Relaxed structures from a DFT study of these cases:
- MoCl5 adsorbed on a full inhibitor layer of butyl(dimethylamino)dimethylsilane (bound by SiMe2(nBu)(NMe2) → SiC8H20N* + ½ H2; 2.0 per nm²) on bare Mo(110)
- the reaction MoCl5 → MoCl4* + Cl* at a full inhibitor layer of butyl(dimethylamino)dimethylsilane (bound by SiMe2(nBu)(NMe2) → SiC8H20N* + ½ H2; 2.0 per nm²) on bare Mo(110)
- MoCl5 adsorbed on a full inhibitor layer of butyl(dimethylamino)dimethylsilane (bound by SiMe2(nBu)(NMe2) → SiC8H20N* + ½ H2; 2.0 per nm²), less one molecule per cell, on bare Mo(110)
- the reaction MoCl5 → MoCl4* + Cl* at a full inhibitor layer of butyl(dimethylamino)dimethylsilane (bound by SiMe2(nBu)(NMe2) → SiC8H20N* + ½ H2; 2.0 per nm²), less one molecule per cell, on bare Mo(110)

They can include metastable forms and reference structures, such as a clean host or a free molecule. Learned potentials proposed many of the starting structures, and made any amorphous part.

A slab (C16Cl5H40Mo89N2Si2), relaxed in r2SCAN+rVV10 with the first 44 atoms held:
154
Lattice="12.9631 0 0 -6.1003 11.8623 0 0 0 27.5" pbc="T T F"
Mo 6.482 0 6
Mo 9.15 0.539 6
Mo 11.819 1.078 6
Mo 1.525 1.618 6
Mo 4.194 2.157 6
Mo 6.863 2.696 6
Mo 9.532 3.235 6
Mo -0.762 3.774 6
Mo 1.906 4.314 6
Mo 4.575 4.853 6
Mo 7.244 5.392 6
Mo -3.05 5.931 6
Mo -0.381 6.47 6
Mo 2.288 7.01 6
Mo 4.957 7.549 6
Mo 7.625 8.088 6
Mo -2.669 8.627 6
Mo 0 9.166 6
Mo 2.669 9.706 6
Mo 5.338 10.245 6
Mo -4.957 10.784 6
Mo -2.288 11.323 6
Mo 0 0 8.223
Mo 2.669 0.539 8.223
Mo 5.338 1.078 8.223
Mo 8.007 1.618 8.223
Mo 10.676 2.157 8.223
Mo 0.381 2.696 8.223
Mo 3.05 3.235 8.223
Mo 5.719 3.774 8.223
Mo 8.388 4.314 8.223
Mo -1.906 4.853 8.223
Mo 0.763 5.392 8.223
Mo 3.431 5.931 8.223
Mo 6.1 6.47 8.223
Mo 8.769 7.01 8.223
Mo -1.525 7.549 8.223
Mo 1.144 8.088 8.223
Mo 3.813 8.627 8.223
Mo 6.482 9.166 8.223
Mo -3.813 9.706 8.223
Mo -1.144 10.245 8.223
Mo 1.525 10.784 8.223
Mo 4.194 11.323 8.223
Mo 6.9 2.665 10.425
Mo -0.791 3.778 10.437
Mo -4.957 10.794 10.449
Mo 9.191 0.536 10.46
Mo 11.829 1.079 10.456
Mo 1.53 1.624 10.451
Mo 4.212 2.141 10.457
Mo 9.538 3.219 10.451
Mo 1.918 4.329 10.461
Mo 4.578 4.876 10.474
Mo 7.234 5.373 10.473
Mo 9.904 5.927 10.458
Mo -0.358 6.475 10.458
Mo 2.284 7.029 10.455
Mo 4.922 7.556 10.48
Mo 7.619 8.102 10.473
Mo -2.679 8.625 10.455
Mo -0.013 9.164 10.467
Mo 2.635 9.697 10.467
Mo 5.347 10.251 10.47
Mo -2.29 11.318 10.451
Mo 0.375 11.855 10.465
Mo 0.428 2.666 12.534
Mo 0.741 5.409 12.538
Mo 2.683 0.574 12.618
Mo 5.249 0.957 12.623
Mo 8.042 1.63 12.59
Mo 3.052 3.256 12.618
Mo 5.774 3.686 12.634
Mo 8.391 4.37 12.583
Mo -1.901 4.847 12.569
Mo 8.757 7.024 12.619
Mo -1.613 7.572 12.563
Mo 3.778 8.608 12.617
Mo 6.574 9.303 12.629
Mo -3.823 9.689 12.625
Mo 1.504 10.764 12.563
Mo 4.221 11.358 12.565
Mo -0.026 0.048 12.677
Mo 10.64 2.134 12.729
Mo 3.47 5.873 12.734
Mo 6.031 6.558 12.725
Mo 1.161 8.119 12.745
Mo -1.126 10.222 12.659
C -1.919 9.071 14.442
C 0.692 1.268 14.47
Cl 6.443 1.995 14.519
H 0.979 2.377 14.473
H -2.142 7.947 14.508
Mo 5.213 5.04 14.573
Cl 5.389 8.327 14.564
Cl 7.806 5.781 14.666
H 10.458 4.459 14.827
H 1.609 0.854 14.942
Cl 2.906 4.369 14.916
H -2.858 9.476 14.882
H -0.747 4.111 14.998
H 1.071 5.948 14.995
N 10.945 2.411 15.095
N 0.769 8.035 15.144
H -0.62 6.429 15.229
C -1.745 3.841 15.35
H 8.916 2.819 15.514
C 0.409 6.647 15.515
H 2.402 9.334 15.543
H 0.653 11.339 15.525
H 9.333 1.1 15.562
H 2.793 7.606 15.584
H 4.833 11.191 15.554
H 4.471 0.225 15.652
Si -0.563 9.136 15.74
H 7.098 10.255 15.706
Si -0.659 1.365 15.764
C 9.68 2.101 15.814
C 2.039 8.351 15.847
C 0.02 10.831 16.26
C 5.511 11.583 16.326
H -1.832 4.096 16.414
H 0.535 6.47 16.59
C 6.57 10.514 16.633
C -1.217 11.688 16.589
H 3.493 2.189 16.877
H 9.817 2.183 16.902
H 1.902 8.329 16.937
H 6.057 9.599 16.946
H 0.459 3.26 16.962
Cl 5.53 5.069 16.951
H -2.018 11.068 17.015
H 5.937 1.617 17.169
H -1.79 7.468 17.189
H -4.068 9.196 17.217
H 0.628 10.698 17.165
H 4.893 11.756 17.217
C -0.013 2.318 17.251
C -1.174 8.357 17.341
H -4.677 11.635 17.314
C 5.147 0.971 17.561
C -5.359 10.865 17.694
H 0.744 1.733 17.773
C 3.892 1.793 17.816
H -1.777 9.079 17.891
H -0.803 2.542 17.973
H -0.339 8.08 17.992
C -4.551 9.639 18.092
H 3.115 1.178 18.281
H 5.523 0.558 18.504
H 4.091 2.645 18.466
H 7.77 8.871 18.529
H 7.114 11.293 18.576
H -3.775 9.885 18.82

A slab (C16Cl5H40Mo89N2Si2, net moment 0.3 μB), relaxed in r2SCAN+rVV10 with the first 44 atoms held:
154
Lattice="12.9631 0 0 -6.1003 11.8623 0 0 0 27.5" pbc="T T F"
Mo 6.482 0 6
Mo 9.15 0.539 6
Mo 11.819 1.078 6
Mo 1.525 1.618 6
Mo 4.194 2.157 6
Mo 6.863 2.696 6
Mo 9.532 3.235 6
Mo -0.762 3.774 6
Mo 1.906 4.314 6
Mo 4.575 4.853 6
Mo 7.244 5.392 6
Mo -3.05 5.931 6
Mo -0.381 6.47 6
Mo 2.288 7.01 6
Mo 4.957 7.549 6
Mo 7.625 8.088 6
Mo -2.669 8.627 6
Mo 0 9.166 6
Mo 2.669 9.706 6
Mo 5.338 10.245 6
Mo -4.957 10.784 6
Mo -2.288 11.323 6
Mo 0 0 8.223
Mo 2.669 0.539 8.223
Mo 5.338 1.078 8.223
Mo 8.007 1.618 8.223
Mo 10.676 2.157 8.223
Mo 0.381 2.696 8.223
Mo 3.05 3.235 8.223
Mo 5.719 3.774 8.223
Mo 8.388 4.314 8.223
Mo -1.906 4.853 8.223
Mo 0.763 5.392 8.223
Mo 3.431 5.931 8.223
Mo 6.1 6.47 8.223
Mo 8.769 7.01 8.223
Mo -1.525 7.549 8.223
Mo 1.144 8.088 8.223
Mo 3.813 8.627 8.223
Mo 6.482 9.166 8.223
Mo -3.813 9.706 8.223
Mo -1.144 10.245 8.223
Mo 1.525 10.784 8.223
Mo 4.194 11.323 8.223
Mo 6.48 0.003 10.437
Mo 4.193 2.16 10.433
Mo 1.898 4.318 10.447
Mo 4.56 4.841 10.442
Mo 7.266 5.388 10.445
Mo 9.169 0.552 10.466
Mo 11.828 1.08 10.482
Mo 1.513 1.617 10.463
Mo 6.865 2.695 10.456
Mo 9.535 3.228 10.455
Mo -0.783 3.772 10.467
Mo -3.03 5.927 10.456
Mo -0.352 6.476 10.45
Mo 2.296 7.024 10.472
Mo 4.948 7.575 10.455
Mo 7.621 8.085 10.485
Mo -2.682 8.618 10.485
Mo -0.004 9.161 10.461
Mo 2.653 9.707 10.462
Mo 5.341 10.259 10.458
Mo -4.97 10.765 10.473
Mo -2.296 11.323 10.452
Mo 2.712 0.576 12.568
Mo 5.328 1.093 12.579
Mo 7.992 1.581 12.575
Mo 0.459 2.683 12.611
Mo 3.086 3.27 12.591
Mo 5.668 3.71 12.624
Mo 8.354 4.321 12.565
Mo -1.891 4.867 12.566
Mo 0.783 5.394 12.568
Mo 3.378 5.884 12.608
Mo 6.086 6.431 12.584
Mo -1.536 7.574 12.577
Mo 3.839 8.649 12.614
Mo -1.12 10.272 12.609
Mo 1.503 10.781 12.56
Mo 4.221 11.311 12.606
Mo -0.027 0.08 12.662
Mo 10.614 2.179 12.677
Mo 8.775 6.945 12.733
Mo 6.513 9.132 12.692
Mo -3.767 9.748 12.666
Mo 1.123 8.145 12.752
C -1.835 9.204 14.395
H -1.841 8.077 14.533
C 0.353 1.26 14.579
Cl 4.369 7.122 14.587
H 0.644 2.351 14.686
Cl 6.721 4.768 14.667
Mo 6.957 7.401 14.744
H 4.999 10.853 14.772
H 10.573 4.562 14.864
H -2.793 9.465 14.879
Cl 7.584 9.809 14.878
N 10.673 2.452 15.041
H 1.216 0.785 15.073
H 4.572 0.395 15.205
H 8.777 1.483 15.19
H -0.745 3.917 15.18
Cl 9.227 6.822 15.248
H 0.857 11.49 15.216
N 0.816 8.268 15.262
H 8.752 3.241 15.417
C -1.803 3.797 15.41
H 1.271 6.206 15.382
H -0.464 6.565 15.361
C 9.314 2.33 15.625
H 2.455 9.591 15.565
H 3.65 11.647 15.577
Si 11.797 1.168 15.67
H 6.299 2.077 15.697
C 0.502 6.899 15.746
Si -0.511 9.438 15.697
C 4.717 11.425 15.684
H 3.909 2.811 15.788
C 2.003 8.719 16.036
C 0.163 11.163 16.005
H 2.738 7.922 16.083
C 5.142 0.334 16.15
C 5.641 1.73 16.506
H -1.971 4.007 16.475
H 4.677 9.459 16.581
H 9.355 2.196 16.716
C 4.505 2.723 16.704
H 0.486 6.858 16.841
H 4.419 0.007 16.908
C 4.904 10.485 16.886
H 0.741 11.127 16.937
H 4.877 3.719 16.952
Cl 6.43 7.205 17.108
H 1.729 8.962 17.072
H 5.952 10.449 17.198
H -1.748 7.925 17.268
C -1.246 8.891 17.335
C -0.671 1.661 17.413
H 6.261 1.676 17.409
H 0.039 2.491 17.392
H 3.839 2.398 17.508
H -2.002 9.619 17.64
H 2.985 10.92 17.745
H -0.173 0.821 17.904
H 11.45 1.954 18.043
H -0.502 8.842 18.135
C 4.027 10.844 18.079
H 4.292 11.836 18.459
H 3.859 8.821 18.837
C 4.141 9.814 19.195
H 5.17 9.739 19.552
H 3.505 10.067 20.045

A slab (C16H40Mo88N2Si2), relaxed in r2SCAN+rVV10 with the first 44 atoms held:
148
Lattice="12.9631 0 0 -6.1003 11.8623 0 0 0 25" pbc="T T F"
Mo 6.482 0 6
Mo 9.15 0.539 6
Mo 11.819 1.078 6
Mo 1.525 1.618 6
Mo 4.194 2.157 6
Mo 6.863 2.696 6
Mo 9.532 3.235 6
Mo -0.762 3.774 6
Mo 1.906 4.314 6
Mo 4.575 4.853 6
Mo 7.244 5.392 6
Mo -3.05 5.931 6
Mo -0.381 6.47 6
Mo 2.288 7.01 6
Mo 4.957 7.549 6
Mo 7.625 8.088 6
Mo -2.669 8.627 6
Mo 0 9.166 6
Mo 2.669 9.706 6
Mo 5.338 10.245 6
Mo -4.957 10.784 6
Mo -2.288 11.323 6
Mo 0 0 8.223
Mo 2.669 0.539 8.223
Mo 5.338 1.078 8.223
Mo 8.007 1.618 8.223
Mo 10.676 2.157 8.223
Mo 0.381 2.696 8.223
Mo 3.05 3.235 8.223
Mo 5.719 3.774 8.223
Mo 8.388 4.314 8.223
Mo -1.906 4.853 8.223
Mo 0.763 5.392 8.223
Mo 3.431 5.931 8.223
Mo 6.1 6.47 8.223
Mo 8.769 7.01 8.223
Mo -1.525 7.549 8.223
Mo 1.144 8.088 8.223
Mo 3.813 8.627 8.223
Mo 6.482 9.166 8.223
Mo -3.813 9.706 8.223
Mo -1.144 10.245 8.223
Mo 1.525 10.784 8.223
Mo 4.194 11.323 8.223
Mo 9.17 0.55 10.465
Mo 11.828 1.081 10.468
Mo 1.524 1.618 10.466
Mo 4.198 2.157 10.463
Mo 6.871 2.693 10.458
Mo 9.532 3.228 10.454
Mo -0.782 3.775 10.461
Mo 1.9 4.318 10.459
Mo 4.575 4.858 10.453
Mo 7.245 5.386 10.456
Mo -3.045 5.929 10.461
Mo -0.362 6.472 10.462
Mo 2.287 7.016 10.451
Mo 4.95 7.551 10.457
Mo 7.62 8.086 10.462
Mo -2.666 8.628 10.47
Mo -0.01 9.165 10.469
Mo 2.648 9.695 10.462
Mo 5.342 10.246 10.455
Mo -4.958 10.775 10.466
Mo -2.284 11.333 10.46
Mo 0.374 11.859 10.455
Mo 12.946 0.019 12.637
Mo 2.677 0.561 12.603
Mo 5.314 1.078 12.595
Mo 7.997 1.612 12.586
Mo 0.451 2.683 12.588
Mo 3.106 3.278 12.594
Mo 5.727 3.775 12.606
Mo 8.369 4.322 12.583
Mo -1.919 4.857 12.585
Mo 0.777 5.387 12.585
Mo 3.457 5.917 12.581
Mo 6.096 6.466 12.601
Mo 8.717 6.966 12.599
Mo -1.593 7.567 12.594
Mo 3.813 8.63 12.575
Mo 6.493 9.167 12.615
Mo -3.823 9.687 12.584
Mo 1.501 10.789 12.577
Mo 4.213 11.319 12.575
Mo 10.665 2.138 12.719
Mo 1.165 8.102 12.715
Mo -1.122 10.226 12.655
C 0.627 1.153 14.481
C -1.705 9.066 14.513
H 0.804 2.279 14.582
H -1.939 7.951 14.599
H 6.549 9.823 14.89
H 1.552 0.771 14.959
H -2.608 9.489 14.992
N 10.869 2.187 15.122
H 10.513 4.274 15.112
H 1.456 5.956 15.082
N 1.032 8.031 15.115
H -0.734 3.822 15.249
H -0.273 6.357 15.235
H 4.437 11.026 15.15
H 1.084 11.232 15.174
H 4.789 0.095 15.377
H 9.177 0.921 15.39
H 8.838 2.655 15.45
H 3.097 7.664 15.375
H 2.653 9.379 15.38
C 0.733 6.646 15.547
H 6.565 1.774 15.624
C -1.744 3.558 15.565
Si 12.145 0.991 15.665
C 9.556 1.881 15.741
C 2.344 8.386 15.709
Si -0.263 9.18 15.695
H 4.203 2.523 15.895
H 8.336 8.331 15.867
C 6.117 9.935 15.907
C 5.221 11.174 15.913
C 0.455 10.885 16.01
H 5.507 9.038 16.067
C 5.455 0.06 16.256
C 5.987 1.465 16.507
H 0.822 6.539 16.636
H -4.969 10.727 16.599
H -1.825 3.656 16.656
H 9.626 1.87 16.839
C 4.878 2.477 16.756
H 2.3 8.36 16.809
H 5.277 3.482 16.909
C 8.01 8.591 16.879
C 7.289 9.933 16.878
H 1.115 10.826 16.887
H 4.686 11.233 16.872
H -1.278 11.615 17.099
H 7.345 7.792 17.217
H 0.294 2.506 17.328
H -1.375 7.623 17.326
H 6.689 1.446 17.351
C -0.249 1.559 17.368
C -0.826 8.565 17.384
H -4.076 8.601 17.529
H 4.287 2.207 17.637
H 0.428 0.812 17.786
H -1.501 9.307 17.819
H 6.937 10.173 17.889
H 11.884 1.672 18.071
H 0.005 8.435 18.084

A slab (C16Cl5H40Mo89N2Si2), relaxed in r2SCAN+rVV10 with the first 44 atoms held:
154
Lattice="12.9631 0 0 -6.1003 11.8623 0 0 0 27.5" pbc="T T F"
Mo 6.482 0 6
Mo 9.15 0.539 6
Mo 11.819 1.078 6
Mo 1.525 1.618 6
Mo 4.194 2.157 6
Mo 6.863 2.696 6
Mo 9.532 3.235 6
Mo -0.762 3.774 6
Mo 1.906 4.314 6
Mo 4.575 4.853 6
Mo 7.244 5.392 6
Mo -3.05 5.931 6
Mo -0.381 6.47 6
Mo 2.288 7.01 6
Mo 4.957 7.549 6
Mo 7.625 8.088 6
Mo -2.669 8.627 6
Mo 0 9.166 6
Mo 2.669 9.706 6
Mo 5.338 10.245 6
Mo -4.957 10.784 6
Mo -2.288 11.323 6
Mo 0 0 8.223
Mo 2.669 0.539 8.223
Mo 5.338 1.078 8.223
Mo 8.007 1.618 8.223
Mo 10.676 2.157 8.223
Mo 0.381 2.696 8.223
Mo 3.05 3.235 8.223
Mo 5.719 3.774 8.223
Mo 8.388 4.314 8.223
Mo -1.906 4.853 8.223
Mo 0.763 5.392 8.223
Mo 3.431 5.931 8.223
Mo 6.1 6.47 8.223
Mo 8.769 7.01 8.223
Mo -1.525 7.549 8.223
Mo 1.144 8.088 8.223
Mo 3.813 8.627 8.223
Mo 6.482 9.166 8.223
Mo -3.813 9.706 8.223
Mo -1.144 10.245 8.223
Mo 1.525 10.784 8.223
Mo 4.194 11.323 8.223
Mo 6.893 2.679 10.441
Mo 9.537 3.218 10.447
Mo -0.359 6.467 10.444
Mo 2.279 7.036 10.437
Mo -2.675 8.625 10.438
Mo -4.967 10.78 10.445
Mo 6.475 0 10.467
Mo 9.193 0.54 10.456
Mo 11.831 1.081 10.465
Mo 1.526 1.625 10.473
Mo 4.207 2.166 10.47
Mo -0.788 3.768 10.46
Mo 1.9 4.339 10.456
Mo 4.575 4.869 10.481
Mo 7.245 5.375 10.456
Mo 9.912 5.922 10.457
Mo 4.935 7.548 10.463
Mo 7.61 8.084 10.478
Mo -0.019 9.162 10.465
Mo 2.646 9.708 10.457
Mo 5.352 10.244 10.457
Mo -2.296 11.317 10.452
Mo 2.686 0.53 12.58
Mo 5.268 0.993 12.592
Mo 8.025 1.655 12.598
Mo 0.425 2.664 12.583
Mo 8.379 4.363 12.583
Mo -1.883 4.861 12.574
Mo 0.735 5.396 12.578
Mo 3.36 5.945 12.645
Mo 8.777 7.029 12.596
Mo -1.578 7.557 12.576
Mo 3.839 8.672 12.583
Mo 6.548 9.225 12.585
Mo -3.793 9.68 12.624
Mo -1.138 10.226 12.637
Mo 1.519 10.768 12.552
Mo 4.22 11.325 12.571
Mo 12.927 0.037 12.673
Mo 10.615 2.154 12.721
Mo 5.727 3.739 12.692
Mo 1.093 8.127 12.709
Mo 3.055 3.264 12.756
Mo 6.108 6.374 12.764
H -2.225 7.916 14.443
C -2.019 9.051 14.366
C 0.44 1.19 14.543
Cl 6.4 2.039 14.524
H 0.689 2.293 14.616
Mo 4.332 4.764 14.6
Cl 7.936 5.917 14.629
Cl 4.622 7.23 14.6
H -2.976 9.444 14.797
H 10.561 4.486 14.941
H 1.337 0.758 15.018
N 10.781 2.381 15.104
H 6.322 9.934 15.094
Cl 3.185 2.738 15.184
H -0.715 3.931 15.163
N 0.856 8.402 15.182
H 4.249 11.217 15.16
H 1.84 10.289 15.296
H 0.291 6.372 15.433
H 2.034 6.656 15.399
H 2.908 8.889 15.401
H 9.023 1.244 15.47
H 8.798 3 15.482
C -1.751 3.754 15.455
Si 11.972 1.149 15.733
Si -0.746 9.114 15.74
C 1.937 9.277 15.701
C 9.469 2.19 15.772
C 1.082 7.051 15.758
H -0.036 11.504 15.763
C 4.98 11.375 15.974
H -2.451 11.708 16.042
C 5.862 10.128 16.082
H 8.179 8.589 16.245
H 5.23 9.26 16.294
H -1.862 3.944 16.53
C -0.523 10.822 16.466
H -1.573 6.984 16.767
H 1.914 9.332 16.798
H 9.578 2.214 16.865
Cl 5.08 4.93 16.882
H 1.109 7.075 16.854
H -5.263 10.957 16.863
C -1.856 11.429 16.923
H 4.373 11.474 16.885
C -1.394 8.006 17.108
C 6.979 10.169 17.116
H 4.93 1.583 17.249
C 7.698 8.83 17.199
H 0.144 10.738 17.333
C -0.47 1.772 17.426
H 0.155 2.665 17.364
H 7 8.018 17.421
H -2.354 8.4 17.446
H -2.45 10.686 17.472
H 2.423 1.545 17.56
C 4.43 0.79 17.815
H 0.11 1.009 17.948
H -0.73 7.964 17.975
H -4.499 8.836 17.977
H 11.63 2.004 18.056
H 6.563 10.433 18.096
C 3.112 1.305 18.371
H 5.103 0.527 18.64
H 2.633 0.552 19.005
H 3.251 2.211 18.962
